Relaxed structures: RaP2O6

In RaP2O6, every Ra atom was replaced by Sr, Cd or Ba. Each began in the structure of RaP2O6, and the atoms and the lattice relaxed within its symmetry.

RaP2O6 (P-31m), relaxed in r2SCAN+D4 (our DFT code):
{"group": "P-31m", "cell": {"a": 4.566, "c": 6.037}, "sites": [["O", "6k", 0, 0.3875, 0.3409], ["P", "2d", "1/3", "2/3", 0.5], ["Ra", "1a", 0, 0, 0]]}

RaP2O6 (P-31m), relaxed in SCAN+rVV10 (VASP):
{"group": "P-31m", "cell": {"a": 4.563, "c": 6.015}, "sites": [["O", "6k", 0, 0.3879, 0.3405], ["P", "2d", "1/3", "2/3", 0.5], ["Ra", "1a", 0, 0, 0]]}

SrP2O6 (P-31m), relaxed in PBEsol (our DFT code):
{"group": "P-31m", "cell": {"a": 4.556, "c": 5.431}, "sites": [["O", "6k", 0, 0.3844, 0.3226], ["P", "2d", "1/3", "2/3", 0.5], ["Sr", "1a", 0, 0, 0]]}

SrP2O6 (P-31m), relaxed in r2SCAN+D4 (our DFT code):
{"group": "P-31m", "cell": {"a": 4.54, "c": 5.437}, "sites": [["O", "6k", 0, 0.3846, 0.324], ["P", "2d", "1/3", "2/3", 0.5], ["Sr", "1a", 0, 0, 0]]}

SrP2O6 (P-31m), relaxed in SCAN+rVV10 (VASP):
{"group": "P-31m", "cell": {"a": 4.539, "c": 5.436}, "sites": [["O", "6k", 0, 0.385, 0.3242], ["P", "2d", "1/3", "2/3", 0.5], ["Sr", "1a", 0, 0, 0]]}

CdP2O6 (P-31m), relaxed in r2SCAN (our DFT code):
{"group": "P-31m", "cell": {"a": 4.529, "c": 4.928}, "sites": [["Cd", "1a", 0, 0, 0], ["O", "6k", 0, 0.3806, 0.3077], ["P", "2d", "1/3", "2/3", 0.5]]}

CdP2O6 (P-31m), relaxed in r2SCAN+D4 (our DFT code):
{"group": "P-31m", "cell": {"a": 4.52, "c": 4.9}, "sites": [["Cd", "1a", 0, 0, 0], ["O", "6k", 0, 0.3806, 0.3068], ["P", "2d", "1/3", "2/3", 0.5]]}

CdP2O6 (P-31m), relaxed in SCAN+rVV10 (VASP):
{"group": "P-31m", "cell": {"a": 4.521, "c": 4.898}, "sites": [["Cd", "1a", 0, 0, 0], ["O", "6k", 0, 0.381, 0.307], ["P", "2d", "1/3", "2/3", 0.5]]}

BaP2O6 (P-31m), relaxed in PBEsol (our DFT code):
{"group": "P-31m", "cell": {"a": 4.575, "c": 5.82}, "sites": [["Ba", "1a", 0, 0, 0], ["O", "6k", 0, 0.3868, 0.3339], ["P", "2d", "1/3", "2/3", 0.5]]}

BaP2O6 (P-31m), relaxed in r2SCAN+D4 (our DFT code):
{"group": "P-31m", "cell": {"a": 4.558, "c": 5.849}, "sites": [["Ba", "1a", 0, 0, 0], ["O", "6k", 0, 0.3868, 0.3359], ["P", "2d", "1/3", "2/3", 0.5]]}

BaP2O6 (P-31m), relaxed in SCAN+rVV10 (VASP):
{"group": "P-31m", "cell": {"a": 4.555, "c": 5.836}, "sites": [["Ba", "1a", 0, 0, 0], ["O", "6k", 0, 0.3871, 0.3357], ["P", "2d", "1/3", "2/3", 0.5]]}

BaP2O6 (P-31m), held on the lattice of RaP2O6, relaxed in r2SCAN (our DFT code):
{"group": "P-31m", "cell": {"a": 4.576, "c": 6.054}, "sites": [["Ba", "1a", 0, 0, 0], ["O", "6k", 0, 0.3861, 0.3406], ["P", "2d", "1/3", "2/3", 0.5]]}

BaP2O6 (P-31m), held on the lattice of RaP2O6, relaxed in PBEsol (our DFT code):
{"group": "P-31m", "cell": {"a": 4.585, "c": 5.999}, "sites": [["Ba", "1a", 0, 0, 0], ["O", "6k", 0, 0.3859, 0.3382], ["P", "2d", "1/3", "2/3", 0.5]]}

BaP2O6 (P-31m), held on the lattice of RaP2O6, relaxed in r2SCAN+D4 (our DFT code):
{"group": "P-31m", "cell": {"a": 4.566, "c": 6.037}, "sites": [["Ba", "1a", 0, 0, 0], ["O", "6k", 0, 0.3857, 0.3403], ["P", "2d", "1/3", "2/3", 0.5]]}

BaP2O6 (P-31m), held on the lattice of RaP2O6, relaxed in SCAN+rVV10 (VASP):
{"group": "P-31m", "cell": {"a": 4.563, "c": 6.014}, "sites": [["Ba", "1a", 0, 0, 0], ["O", "6k", 0, 0.3861, 0.3399], ["P", "2d", "1/3", "2/3", 0.5]]}
